Relaxed structures: I4/mcm Mo5Si3(110) on Pm-3m BaMoO3(110)

3 cells of Mo5Si3(110) on 4 of BaMoO3(110), with [1-11] along [1-11]; the film is strained by −3.4% and −4.9% in the plane and +3.3% along its normal. The learned potential PET-MAD placed the film on the substrate, for up to three pairs of terminations. DFT then relaxed up to 6 Å on each side of the interface, with the rest of the substrate held and the rest of the film rigid, and the same atoms of each slab alone.

The interface (20 Ba, 80 Mo, 60 O and 36 Si atoms), relaxed in r2SCAN+rVV10:
196
Lattice="4.0299 5.6992 0 -12.0898 5.6992 0 0 0 43.2" pbc="T T F"
O -6.042 4.242 7.465
O -2.012 4.242 7.465
O 2.018 4.242 7.465
O -6.042 9.942 7.465
Ba -0.003 0.063 8.698
Ba -8.063 5.762 8.698
Ba -4.033 5.762 8.698
Ba -0.003 5.762 8.698
O -4.029 2.864 8.801
O 0.001 2.864 8.801
Mo -6.048 3.026 8.76
Mo -2.018 3.026 8.76
Mo 2.012 3.026 8.76
O -8.059 8.563 8.801
O -4.029 8.563 8.801
Mo -6.048 8.725 8.76
O -2.015 1.383 10.131
O -10.075 7.083 10.131
O -6.045 7.083 10.131
O -2.015 7.083 10.131
O -6.045 4.202 10.29
O -2.015 4.202 10.29
O 2.015 4.202 10.29
O -6.045 9.902 10.29
O -0.001 0.003 11.593
Ba -4.034 2.821 11.635
Ba -0.004 2.821 11.635
Mo -10.076 5.703 11.613
O -8.061 5.703 11.593
Mo -6.046 5.703 11.613
O -4.031 5.703 11.593
Mo -2.016 5.703 11.613
O -0.001 5.703 11.593
Mo 2.014 5.703 11.613
Ba -8.064 8.52 11.635
Ba -4.034 8.52 11.635
O -2.015 1.425 13.048
O -6.045 4.274 13.048
O -2.015 4.274 13.048
O 2.015 4.274 13.048
O -10.075 7.124 13.048
O -6.045 7.124 13.048
O -2.015 7.124 13.048
O -6.045 9.974 13.048
Ba 0 0 14.473
Mo -6.045 2.85 14.473
O -4.03 2.85 14.473
Mo -2.015 2.85 14.473
O 0 2.85 14.473
Mo 2.015 2.85 14.473
Ba -8.06 5.699 14.473
Ba -4.03 5.699 14.473
Ba 0 5.699 14.473
O -8.06 8.549 14.473
Mo -6.045 8.549 14.473
O -4.03 8.549 14.473
O -2.016 4.321 15.846
O 2 4.306 15.826
O -6.023 10.005 15.835
O -2.037 1.46 15.89
O -6.053 4.28 15.907
O -6.041 7.149 15.918
O -2.022 7.149 15.922
O -10.054 7.152 15.852
O 0.008 0.027 17.191
Ba -0.028 2.881 17.303
Mo -10.054 5.713 17.256
O -8.06 5.708 17.312
O -4.033 5.704 17.308
Mo -2.009 5.706 17.326
O -0.014 5.726 17.298
Mo 1.999 5.729 17.264
Ba -8.017 8.553 17.321
Ba -4.099 2.859 17.434
Mo -6.059 5.703 17.357
Ba -3.986 8.548 17.453
O -2.037 4.176 18.55
O 2.038 4.169 18.522
O -6.047 9.929 18.579
O -10.086 7.077 18.68
O -2.017 1.41 18.778
O -6.077 4.226 18.817
O -6.036 7.011 18.887
O -2.019 7.043 18.883
Ba 0.019 0.034 19.847
Ba -4.007 5.615 20.014
O 0.078 2.873 20.083
Ba 0.118 5.786 20.111
O -8.119 8.337 20.08
Mo -10.058 8.546 20.107
Ba -8.304 5.568 20.153
Mo -1.893 2.854 20.321
Mo -6.167 8.266 20.398
O -3.991 2.898 20.595
O -4.093 8.504 20.622
Mo -6.085 2.967 20.772
O 2.188 4.541 21.045
O -1.826 4.647 21.036
O -6.506 10.083 21.37
O -6.32 4.733 21.625
Si -1.31 1.55 22.54
Mo -3.811 2.61 22.662
Mo -6.359 6.579 22.706
Mo -4.264 8.086 22.661
Si -6.721 9.178 22.832
Mo -1.593 4.181 22.883
Mo 2.725 4.482 22.876
Si -3.928 5.416 23.018
Mo -11.028 6.107 22.977
Mo -5.91 3.994 23.565
Mo -1.999 6.75 23.692
Mo -8.6 7.737 23.73
Mo 0.585 2.878 23.82
Mo 0.783 5.948 23.843
Mo -8.796 4.75 23.911
Mo -1.984 2.451 25.143
Mo -0.664 0.582 25.191
Si -4.499 2.197 25.219
Mo -3.327 4.378 25.226
Si -7.104 5.947 25.173
Mo -4.639 6.311 25.246
Mo -6.017 8.195 25.206
Si -3.456 8.526 25.153
Mo -7.364 10.062 25.232
Si 2.237 4.04 25.31
Si -0.838 4.731 25.266
Si -10.237 6.627 25.26
Mo 0.593 2.859 26.623
Mo -5.899 4 26.6
Mo -8.778 4.77 26.587
Mo 0.806 5.903 26.637
Mo -2.09 6.692 26.595
Mo -8.574 7.787 26.602
Si -1.31 1.534 27.559
Si -3.99 5.335 27.574
Si -6.672 9.124 27.576
Mo -3.705 2.674 27.704
Mo -1.598 4.19 27.691
Mo 3.016 4.575 27.724
Mo -10.99 6.08 27.694
Mo -6.397 6.474 27.687
Mo -4.279 7.992 27.695
Si -7.355 4.378 28.727
Si 0.706 4.379 28.724
Si -8.698 6.279 28.724
Si -0.638 6.278 28.727
Si -10.042 8.178 28.727
Si -1.981 8.178 28.724
Mo -0.247 2.28 29.77
Mo -5.06 4.575 29.768
Mo -2.934 6.079 29.77
Mo 1.657 6.475 29.768
Mo -7.747 8.375 29.768
Mo -5.62 9.879 29.77
Si -2.652 3.428 29.892
Si -5.339 7.228 29.892
Si -8.025 11.027 29.892
Mo 2.165 3.986 30.81
Mo -0.754 4.77 30.812
Mo -7.238 5.886 30.81
Mo -10.157 6.67 30.812
Mo -0.521 7.786 30.81
Mo -3.44 8.569 30.812
Mo -0.634 0.572 32.229
Mo -1.984 2.481 32.227
Si 0.53 2.827 32.222
Si -5.831 4.028 32.223
Mo -3.321 4.372 32.229
Si -8.873 4.727 32.222
Si 0.886 5.928 32.223
Mo -4.67 6.281 32.227
Si -2.157 6.627 32.222
Si -8.517 7.827 32.223
Mo -6.007 8.171 32.229
Mo -7.357 10.08 32.227
Mo 2.185 3.997 33.66
Mo -0.767 4.758 33.662
Mo -7.219 5.897 33.66
Mo -10.17 6.658 33.662
Mo -0.502 7.796 33.66
Mo -3.454 8.557 33.662
Mo -0.233 2.284 34.628
Mo -5.059 4.569 34.625
Mo -2.92 6.083 34.628
Mo 1.658 6.469 34.625
Mo -7.745 8.369 34.625
Mo -5.606 9.883 34.628
Si -2.648 3.426 34.718
Si -5.335 7.225 34.718
Si -8.021 11.025 34.718
Si -7.347 4.378 35.779
Si 0.712 4.376 35.779
Si -8.691 6.276 35.779
Si -0.63 6.278 35.779
Si -10.034 8.178 35.779
Si -1.974 8.175 35.779

The strained slab of I4/mcm Mo5Si3(110) alone (60 Mo and 36 Si atoms), relaxed in r2SCAN+rVV10:
96
Lattice="4.0299 5.6992 0 -12.0898 5.6992 0 0 0 26.88" pbc="T T F"
Si -1.31 1.534 6.832
Si -3.996 5.333 6.832
Si -6.683 9.133 6.832
Mo -3.704 2.7 7.114
Mo -1.603 4.166 7.115
Mo 3.013 4.6 7.114
Mo -11.006 6.066 7.115
Mo -6.391 6.499 7.114
Mo -4.289 7.966 7.115
Mo 0.643 2.902 7.935
Mo -5.948 3.966 7.935
Mo -8.76 4.801 7.935
Mo 0.769 5.865 7.935
Mo -2.044 6.701 7.935
Mo -8.635 7.765 7.935
Mo -0.649 0.597 9.381
Si -4.479 2.155 9.437
Mo -1.97 2.47 9.381
Si 2.238 4.055 9.437
Mo -3.336 4.397 9.381
Si -0.827 4.712 9.438
Si -7.165 5.955 9.437
Mo -4.657 6.269 9.381
Si -10.23 6.612 9.438
Mo -6.023 8.196 9.381
Si -3.514 8.511 9.438
Mo -7.343 10.069 9.381
Mo 0.592 2.868 10.77
Mo -5.899 3.999 10.77
Mo -8.811 4.767 10.77
Mo 0.818 5.899 10.77
Mo -2.094 6.667 10.77
Mo -8.585 7.799 10.77
Si -1.31 1.534 11.748
Si -3.997 5.333 11.748
Si -6.683 9.133 11.748
Mo -3.709 2.679 11.88
Mo -1.598 4.187 11.879
Mo 3.007 4.579 11.88
Mo -11.001 6.087 11.879
Mo -6.396 6.479 11.88
Mo -4.285 7.987 11.879
Si -7.356 4.383 12.904
Si 0.704 4.383 12.901
Si -8.699 6.283 12.901
Si -0.64 6.283 12.904
Si -10.043 8.183 12.904
Si -1.983 8.183 12.901
Mo -0.248 2.284 13.947
Mo -5.061 4.58 13.945
Mo -2.935 6.084 13.947
Mo 1.655 6.479 13.945
Mo -7.748 8.379 13.945
Mo -5.622 9.883 13.947
Si -2.653 3.433 14.07
Si -5.34 7.232 14.07
Si -8.027 11.032 14.07
Mo 2.164 3.991 14.988
Mo -0.755 4.774 14.989
Mo -7.239 5.891 14.988
Mo -10.158 6.674 14.989
Mo -0.523 7.791 14.988
Mo -3.442 8.574 14.989
Mo -0.635 0.577 16.406
Mo -1.985 2.486 16.405
Si 0.529 2.832 16.4
Si -5.832 4.033 16.4
Mo -3.322 4.377 16.406
Si -8.875 4.731 16.4
Si 0.884 5.932 16.4
Mo -4.672 6.285 16.405
Si -2.158 6.631 16.4
Si -8.519 7.832 16.4
Mo -6.008 8.176 16.406
Mo -7.358 10.085 16.405
Mo 2.183 4.002 17.837
Mo -0.768 4.763 17.839
Mo -7.22 5.901 17.837
Mo -10.172 6.662 17.839
Mo -0.504 7.801 17.837
Mo -3.455 8.562 17.839
Mo -0.234 2.288 18.805
Mo -5.06 4.574 18.802
Mo -2.921 6.088 18.805
Mo 1.656 6.473 18.802
Mo -7.747 8.373 18.802
Mo -5.608 9.887 18.805
Si -2.649 3.43 18.895
Si -5.336 7.23 18.895
Si -8.023 11.029 18.895
Si -7.348 4.383 19.956
Si 0.711 4.38 19.956
Si -8.692 6.28 19.956
Si -0.632 6.283 19.956
Si -10.035 8.182 19.956
Si -1.976 8.18 19.956

The interface (20 Ba, 80 Mo, 60 O and 36 Si atoms), relaxed in r2SCAN+rVV10:
196
Lattice="4.0299 5.6992 0 -12.0898 5.6992 0 0 0 43.2" pbc="T T F"
O -6.042 4.242 7.167
O -2.012 4.242 7.167
O 2.018 4.242 7.167
O -6.042 9.942 7.167
Ba -0.003 0.063 8.4
Ba -8.063 5.762 8.4
Ba -4.033 5.762 8.4
Ba -0.003 5.762 8.4
O -4.029 2.864 8.502
O 0.001 2.864 8.502
Mo -6.048 3.026 8.462
Mo -2.018 3.026 8.462
Mo 2.012 3.026 8.462
O -8.059 8.563 8.502
O -4.029 8.563 8.502
Mo -6.048 8.725 8.462
O -2.015 1.383 9.833
O -10.075 7.083 9.833
O -6.045 7.083 9.833
O -2.015 7.083 9.833
O -6.045 4.202 9.992
O -2.015 4.202 9.992
O 2.015 4.202 9.992
O -6.045 9.902 9.992
O -0.001 0.003 11.295
Ba -4.034 2.821 11.336
Ba -0.004 2.821 11.336
Mo -10.076 5.703 11.315
O -8.061 5.703 11.295
Mo -6.046 5.703 11.315
O -4.031 5.703 11.295
Mo -2.016 5.703 11.315
O -0.001 5.703 11.295
Mo 2.014 5.703 11.315
Ba -8.064 8.52 11.336
Ba -4.034 8.52 11.336
O -2.015 1.425 12.75
O -6.045 4.274 12.75
O -2.015 4.274 12.75
O 2.015 4.274 12.75
O -10.075 7.124 12.75
O -6.045 7.124 12.75
O -2.015 7.124 12.75
O -6.045 9.974 12.75
Ba 0 0 14.175
Mo -6.045 2.85 14.175
O -4.03 2.85 14.175
Mo -2.015 2.85 14.175
O 0 2.85 14.175
Mo 2.015 2.85 14.175
Ba -8.06 5.699 14.175
Ba -4.03 5.699 14.175
Ba 0 5.699 14.175
O -8.06 8.549 14.175
Mo -6.045 8.549 14.175
O -4.03 8.549 14.175
O -6.054 4.292 15.546
O -2.002 1.439 15.617
O -1.992 4.29 15.557
O 2.021 4.284 15.595
O -10.084 7.145 15.598
O -6.058 7.143 15.594
O -1.991 7.146 15.573
O -6.054 9.99 15.571
O -4.014 5.718 16.949
Ba -3.982 2.859 17.007
O -8.074 5.71 17.005
Mo -6.056 5.718 16.991
Mo -1.967 5.714 16.999
O 0.026 5.712 17.03
Ba -4.064 8.563 17.018
O 0.001 0.003 17.053
Ba -0.001 2.845 17.062
Mo -10.088 5.699 17.051
Mo 2.027 5.72 17.075
Ba -8.056 8.563 17.065
O -6.039 4.175 18.276
O -1.989 4.259 18.335
O -6.045 9.922 18.35
O 2.012 4.216 18.44
O -1.97 7.074 18.411
O -1.991 1.362 18.532
O -10.096 7.051 18.479
O -6.052 7.052 18.471
Ba -3.928 5.748 19.648
Mo -5.99 2.839 19.748
O -4.036 2.737 19.751
Mo -2.049 2.825 19.949
O 0.008 2.798 19.877
Ba -8.071 5.572 19.851
O -8.079 8.413 19.874
Mo -10.079 8.495 19.871
O -3.954 8.466 19.857
Ba -0.01 5.564 19.991
Mo -6.064 8.418 19.997
Ba -8.069 11.3 20.12
O -5.787 4.475 20.85
O -2.266 4.415 21.149
O -5.965 10.022 21.08
O 2.159 4.118 21.266
Si -6.388 7.133 22.105
Si -2.279 1.629 22.165
Si -5.206 4.965 22.322
Mo -5.57 9.397 22.929
Mo -2.691 5.309 22.981
Mo 2.137 3.37 23.107
Si -9.754 6.421 23.107
Si -2.951 8.139 23.064
Si -0.287 4.369 23.263
Mo -0.557 7.006 23.327
Mo -0.009 1.764 23.363
Mo -7.456 5.173 23.431
Mo -4.856 6.861 24.115
Mo 1.67 5.717 24.196
Mo -7.83 7.688 24.162
Mo -7.537 10.667 24.232
Mo -2.252 3.086 24.262
Mo -5.132 3.725 24.331
Mo 0.381 3.433 25.635
Si -3.488 5.032 25.616
Mo -9.035 5.334 25.624
Mo -0.967 5.322 25.639
Mo -10.346 7.223 25.647
Mo -2.34 7.226 25.596
Si -6.119 8.752 25.576
Mo -3.646 9.106 25.622
Si -9.217 9.463 25.635
Si -0.776 1.201 25.687
Si -3.817 1.819 25.694
Si -6.484 5.72 25.659
Mo -2.199 3.054 27.046
Mo 1.621 5.702 27.035
Mo -7.793 7.615 27.036
Mo -7.574 10.644 27.024
Mo -5.105 3.81 27.062
Mo -4.875 6.848 27.063
Si -0.29 4.377 28
Si -9.694 6.271 28.003
Si -2.982 8.173 27.988
Mo -0.017 1.724 28.117
Mo 2.109 3.224 28.117
Mo -7.294 5.124 28.117
Mo -2.703 5.524 28.117
Mo -0.577 7.024 28.117
Mo -5.39 9.323 28.117
Si -2.313 1.526 29.158
Si -3.657 3.425 29.161
Si -5 5.325 29.158
Si 3.059 5.325 29.161
Si -6.344 7.224 29.161
Si -7.687 9.124 29.158
Mo -5.952 3.226 30.204
Mo -1.362 3.621 30.202
Mo 0.764 5.125 30.204
Mo -10.765 5.521 30.202
Mo -8.639 7.025 30.204
Mo -4.049 7.421 30.202
Si 1.046 2.475 30.327
Si -8.357 4.375 30.327
Si -1.641 6.274 30.327
Mo -0.856 1.134 31.247
Mo -3.769 1.917 31.249
Mo -3.543 4.934 31.247
Mo -6.456 5.716 31.249
Mo -6.23 8.733 31.247
Mo -9.142 9.515 31.249
Si -2.14 3.101 32.648
Si -5.168 3.748 32.646
Si 1.548 5.648 32.646
Si -4.827 6.9 32.648
Si -7.855 7.548 32.646
Si -7.514 10.7 32.648
Mo 0.382 3.416 32.672
Mo -9.021 5.316 32.672
Mo -0.976 5.328 32.67
Mo -10.379 7.228 32.67
Mo -2.305 7.216 32.672
Mo -3.663 9.127 32.67
Mo -0.871 1.182 34.07
Mo -3.748 1.866 34.069
Mo -3.557 4.982 34.07
Mo -6.434 5.666 34.069
Mo -6.244 8.781 34.07
Mo -9.121 9.465 34.069
Mo -5.896 3.232 35.04
Mo -1.398 3.61 35.042
Mo 0.82 5.131 35.04
Mo -10.801 5.51 35.042
Mo -8.583 7.031 35.04
Mo -4.084 7.409 35.042
Si 1.053 2.468 35.147
Si -8.35 4.368 35.147
Si -1.634 6.267 35.147
Si -3.647 3.422 36.11
Si 3.069 5.322 36.11
Si -6.334 7.222 36.11

The strained slab of I4/mcm Mo5Si3(110) alone (60 Mo and 36 Si atoms), relaxed in r2SCAN+rVV10:
96
Lattice="4.0299 5.6992 0 -12.0898 5.6992 0 0 0 28" pbc="T T F"
Si -2.149 1.254 7.027
Si -4.835 5.054 7.027
Si -7.522 8.854 7.027
Si -0.135 4.104 7.918
Si -9.538 6.004 7.918
Si -2.821 7.904 7.918
Mo 0.099 1.434 8.135
Mo -7.084 4.875 8.135
Mo -2.587 5.234 8.135
Mo -0.368 6.774 8.134
Mo -9.771 8.674 8.134
Mo -5.274 9.033 8.135
Mo -2.109 2.818 9.036
Mo -4.877 3.491 9.036
Mo 1.84 5.39 9.036
Mo -4.795 6.617 9.036
Mo -7.564 7.29 9.036
Mo -7.482 10.417 9.036
Mo 0.53 3.171 10.447
Mo -0.798 5.037 10.447
Mo -8.873 5.071 10.447
Mo -10.202 6.936 10.447
Mo -2.157 6.971 10.447
Mo -3.485 8.836 10.447
Si -0.64 0.951 10.505
Si -3.326 4.75 10.505
Si -6.346 5.357 10.505
Si 0.371 7.257 10.505
Si -6.013 8.55 10.505
Si -9.033 9.157 10.505
Mo -2.039 2.774 11.862
Mo -4.946 3.534 11.862
Mo 1.771 5.433 11.862
Mo -4.726 6.574 11.862
Mo -7.633 7.333 11.862
Mo -7.413 10.373 11.862
Si -0.134 4.104 12.831
Si -9.538 6.003 12.831
Si -2.821 7.903 12.831
Mo 0.146 1.454 12.954
Mo -7.131 4.854 12.954
Mo -2.541 5.253 12.954
Mo -0.415 6.753 12.954
Mo -9.818 8.653 12.954
Mo -5.227 9.053 12.954
Si -2.151 1.255 13.995
Si -3.495 3.155 13.998
Si -4.837 5.055 13.995
Si 3.222 5.054 13.998
Si -6.181 6.954 13.998
Si -7.524 8.854 13.995
Mo -5.79 2.955 15.041
Mo -1.199 3.351 15.039
Mo 0.927 4.855 15.041
Mo -10.603 5.251 15.039
Mo -8.477 6.755 15.041
Mo -3.886 7.151 15.039
Si 1.208 2.205 15.164
Si -8.195 4.104 15.164
Si -1.478 6.004 15.164
Mo -0.694 0.864 16.084
Mo -3.38 4.663 16.084
Mo -6.293 5.446 16.086
Mo 0.423 7.346 16.086
Mo -6.067 8.463 16.084
Mo -8.98 9.245 16.086
Si -1.978 2.831 17.485
Mo 0.544 3.146 17.509
Si -5.006 3.478 17.483
Mo -8.859 5.046 17.509
Mo -0.813 5.058 17.507
Si 1.711 5.378 17.483
Si -4.665 6.63 17.485
Mo -2.142 6.946 17.509
Mo -10.217 6.957 17.507
Si -7.692 7.277 17.483
Mo -3.5 8.857 17.507
Si -7.351 10.43 17.485
Mo -0.708 0.912 18.907
Mo -3.395 4.711 18.907
Mo -6.272 5.396 18.907
Mo 0.445 7.295 18.907
Mo -6.082 8.511 18.907
Mo -8.959 9.195 18.907
Mo -5.734 2.962 19.878
Mo -1.235 3.34 19.879
Mo 0.983 4.861 19.878
Mo -10.639 5.239 19.879
Mo -8.42 6.761 19.878
Mo -3.922 7.139 19.879
Si 1.216 2.198 19.984
Si -8.188 4.097 19.984
Si -1.471 5.997 19.984
Si -3.485 3.152 20.947
Si 3.232 5.052 20.947
Si -6.171 6.952 20.947

The interface (20 Ba, 80 Mo, 60 O and 36 Si atoms), relaxed in r2SCAN+rVV10:
196
Lattice="4.0299 5.6992 0 -12.0898 5.6992 0 0 0 43.2" pbc="T T F"
O -6.042 4.242 7.378
O -2.012 4.242 7.378
O 2.018 4.242 7.378
O -6.042 9.942 7.378
Ba -0.003 0.063 8.611
Ba -8.063 5.762 8.611
Ba -4.033 5.762 8.611
Ba -0.003 5.762 8.611
O -4.029 2.864 8.713
O 0.001 2.864 8.713
Mo -6.048 3.026 8.673
Mo -2.018 3.026 8.673
Mo 2.012 3.026 8.673
O -8.059 8.563 8.713
O -4.029 8.563 8.713
Mo -6.048 8.725 8.673
O -2.015 1.383 10.044
O -10.075 7.083 10.044
O -6.045 7.083 10.044
O -2.015 7.083 10.044
O -6.045 4.202 10.203
O -2.015 4.202 10.203
O 2.015 4.202 10.203
O -6.045 9.902 10.203
O -0.001 0.003 11.506
Ba -4.034 2.821 11.547
Ba -0.004 2.821 11.547
Mo -10.076 5.703 11.526
O -8.061 5.703 11.506
Mo -6.046 5.703 11.526
O -4.031 5.703 11.506
Mo -2.016 5.703 11.526
O -0.001 5.703 11.506
Mo 2.014 5.703 11.526
Ba -8.064 8.52 11.547
Ba -4.034 8.52 11.547
O -2.015 1.425 12.961
O -6.045 4.274 12.961
O -2.015 4.274 12.961
O 2.015 4.274 12.961
O -10.075 7.124 12.961
O -6.045 7.124 12.961
O -2.015 7.124 12.961
O -6.045 9.974 12.961
Ba 0 0 14.386
Mo -6.045 2.85 14.386
O -4.03 2.85 14.386
Mo -2.015 2.85 14.386
O 0 2.85 14.386
Mo 2.015 2.85 14.386
Ba -8.06 5.699 14.386
Ba -4.03 5.699 14.386
Ba 0 5.699 14.386
O -8.06 8.549 14.386
Mo -6.045 8.549 14.386
O -4.03 8.549 14.386
O -2.029 1.454 15.818
O -6.056 4.271 15.802
O -2.005 4.299 15.785
O 2.004 4.305 15.772
O -10.065 7.144 15.816
O -6.058 7.121 15.809
O -2.008 7.145 15.809
O -6.035 9.975 15.773
O 0.003 0.023 17.191
Ba -0.019 2.866 17.226
Mo -10.056 5.704 17.235
Mo -6.077 5.703 17.247
O -4.03 5.712 17.201
Mo -1.996 5.718 17.244
O -0.008 5.713 17.246
Mo 1.995 5.724 17.224
Ba -8.04 8.542 17.228
Ba -4.043 8.56 17.236
Ba -4.034 2.854 17.252
O -8.07 5.697 17.252
O -2.041 4.24 18.55
O 2.036 4.166 18.505
O -6.051 9.924 18.561
O -2.044 1.356 18.71
O -6.054 4.214 18.66
O -6.051 7.034 18.686
O -10.07 7.053 18.7
O -1.999 7.119 18.673
Ba -4.049 5.657 19.901
Ba 3.983 5.675 19.935
O -0.003 2.848 20.003
Mo 2.017 2.919 20.014
O -8.043 8.416 20.01
O -4.051 8.513 20.046
O -4.026 2.785 20.134
Mo -2.026 2.824 20.101
Mo -6.034 8.468 20.089
Mo -2.042 8.519 20.119
Ba -8.087 5.662 20.317
Ba 0.035 5.697 20.355
O 2.074 4.203 21.235
O -2.146 4.563 21.247
O -6.229 10.148 21.248
O -6.141 3.179 21.99
Si -1.627 2.02 22.583
Si -5.648 7.712 22.572
Si -2.67 4.169 22.799
Si -6.764 9.864 22.813
Si -0.052 0.385 23.015
Si -4.157 5.999 22.957
Mo -5.101 3.862 23.762
Mo -3.149 8.107 23.752
Si 1.898 3.15 23.882
Si -7.52 5.139 23.943
Si -0.741 6.834 23.915
Mo -7.781 7.77 23.986
Mo -0.49 4.208 24.078
Mo 1.606 5.783 24.066
Mo -9.855 6.247 24.062
Mo -5.316 9.392 24.818
Mo -2.939 2.576 24.893
Mo -2.698 5.642 24.946
Mo -5.586 6.362 24.92
Mo -0.012 1.839 24.993
Mo -8.283 10.174 24.956
Mo -6.818 4.107 26.306
Si -4.327 4.422 26.338
Si -3.955 7.574 26.331
Mo -1.461 7.883 26.304
Si -1.29 3.766 26.404
Mo 1.253 4.085 26.39
Si -10.649 5.622 26.392
Mo -8.144 5.992 26.37
Mo -0.122 6.007 26.372
Si 2.386 6.336 26.409
Mo -9.532 7.893 26.373
Si -6.987 8.249 26.356
Mo -0.007 1.814 27.774
Mo -2.913 2.581 27.758
Mo -2.699 5.611 27.769
Mo -5.579 6.388 27.755
Mo -5.357 9.406 27.754
Mo -8.263 10.169 27.767
Si 1.909 3.147 28.722
Si -7.495 5.046 28.722
Si -0.778 6.946 28.722
Mo -5.087 3.896 28.845
Mo -0.497 4.296 28.845
Mo 1.629 5.796 28.845
Mo -9.9 6.196 28.845
Mo -7.774 7.696 28.845
Mo -3.183 8.095 28.845
Si -0.107 0.298 29.886
Si -1.451 2.197 29.889
Si -2.793 4.097 29.886
Si -4.137 5.997 29.889
Si -5.48 7.897 29.886
Si -6.824 9.796 29.889
Mo -3.745 1.997 30.918
Mo 0.848 2.395 30.917
Mo -8.556 4.295 30.917
Mo -6.431 5.796 30.918
Mo -1.839 6.195 30.917
Mo -9.118 9.596 30.918
Si -6.15 3.148 31.021
Si 0.567 5.048 31.021
Si -8.837 6.948 31.021
Mo -1.332 3.706 31.981
Mo -4.25 4.489 31.984
Mo -10.735 5.606 31.981
Mo 2.467 6.389 31.984
Mo -4.018 7.505 31.981
Mo -6.936 8.289 31.984
Si 0.081 1.853 33.355
Si -2.973 2.542 33.353
Mo -6.813 4.085 33.383
Mo 1.231 4.107 33.381
Si -2.605 5.653 33.355
Mo -8.172 6.007 33.381
Mo -0.096 5.985 33.383
Si -5.66 6.341 33.353
Mo -9.499 7.885 33.383
Mo -1.455 7.907 33.381
Si -5.292 9.452 33.355
Si -8.346 10.14 33.353
Mo -1.328 3.705 34.809
Mo -4.245 4.488 34.81
Mo -10.731 5.605 34.809
Mo 2.471 6.388 34.81
Mo -4.014 7.505 34.809
Mo -6.932 8.287 34.81
Mo -3.756 1.984 35.66
Mo 0.872 2.408 35.663
Mo -8.532 4.308 35.663
Mo -6.443 5.783 35.66
Mo -1.815 6.207 35.663
Mo -9.13 9.583 35.66
Si -6.144 3.144 35.866
Si 0.573 5.044 35.866
Si -8.831 6.944 35.866

The strained slab of I4/mcm Mo5Si3(110) alone (60 Mo and 36 Si atoms), relaxed in r2SCAN+rVV10:
96
Lattice="4.0299 5.6992 0 -12.0898 5.6992 0 0 0 26.88" pbc="T T F"
Si -1.473 2.128 6.936
Si -4.16 5.927 6.936
Si -6.846 9.727 6.936
Si -0.129 0.228 6.957
Si -2.815 4.027 6.957
Si -5.502 7.827 6.957
Si 1.885 3.078 7.939
Si -7.518 4.977 7.939
Si -0.801 6.877 7.939
Mo -5.12 3.846 8.079
Mo -0.512 4.208 8.079
Mo 1.597 5.746 8.079
Mo -9.915 6.108 8.079
Mo -7.807 7.646 8.079
Mo -3.199 8.008 8.079
Mo -0.013 1.754 9.054
Mo -2.933 2.501 9.054
Mo -2.7 5.554 9.054
Mo -5.62 6.3 9.054
Mo -5.387 9.353 9.054
Mo -8.306 10.1 9.054
Mo -6.861 4.041 10.441
Mo 1.227 4.013 10.44
Mo -8.176 5.913 10.44
Mo -0.144 5.941 10.441
Mo -9.547 7.84 10.441
Mo -1.459 7.812 10.44
Si -1.281 3.7 10.467
Si -4.352 4.354 10.467
Si -10.684 5.599 10.467
Si 2.364 6.254 10.467
Si -3.968 7.499 10.467
Si -7.039 8.154 10.467
Mo -0.034 1.74 11.851
Mo -2.913 2.514 11.851
Mo -2.721 5.54 11.851
Mo -5.6 6.314 11.851
Mo -5.407 9.339 11.851
Mo -8.287 10.113 11.851
Si 1.884 3.077 12.812
Si -7.519 4.977 12.812
Si -0.803 6.877 12.812
Mo -5.112 3.827 12.935
Mo -0.521 4.227 12.935
Mo 1.605 5.727 12.935
Mo -9.925 6.126 12.935
Mo -7.798 7.627 12.935
Mo -3.208 8.026 12.935
Si -0.131 0.229 13.976
Si -1.475 2.128 13.979
Si -2.818 4.028 13.976
Si -4.162 5.928 13.979
Si -5.505 7.828 13.976
Si -6.848 9.727 13.979
Mo -3.769 1.928 15.009
Mo 0.823 2.326 15.007
Mo -8.58 4.226 15.007
Mo -6.456 5.727 15.009
Mo -1.864 6.126 15.007
Mo -9.143 9.527 15.009
Si -6.175 3.079 15.111
Si 0.542 4.979 15.111
Si -8.861 6.879 15.111
Mo -1.356 3.637 16.071
Mo -4.274 4.42 16.074
Mo -10.759 5.536 16.071
Mo 2.442 6.32 16.074
Mo -4.043 7.436 16.071
Mo -6.961 8.22 16.074
Si 0.057 1.784 17.445
Si -2.998 2.472 17.444
Si -2.63 5.584 17.445
Si -5.684 6.272 17.444
Si -5.317 9.383 17.445
Si -8.371 10.071 17.444
Mo -6.837 4.016 17.474
Mo 1.207 4.038 17.471
Mo -8.196 5.938 17.471
Mo -0.121 5.916 17.474
Mo -9.524 7.815 17.474
Mo -1.48 7.838 17.471
Mo -1.352 3.636 18.9
Mo -4.27 4.419 18.9
Mo -10.755 5.536 18.9
Mo 2.446 6.318 18.9
Mo -4.039 7.436 18.9
Mo -6.957 8.218 18.9
Mo -3.781 1.915 19.75
Mo 0.847 2.339 19.753
Mo -8.556 4.239 19.753
Mo -6.468 5.714 19.75
Mo -1.84 6.138 19.753
Mo -9.154 9.514 19.75
Si -6.169 3.075 19.956
Si 0.548 4.975 19.956
Si -8.855 6.875 19.956
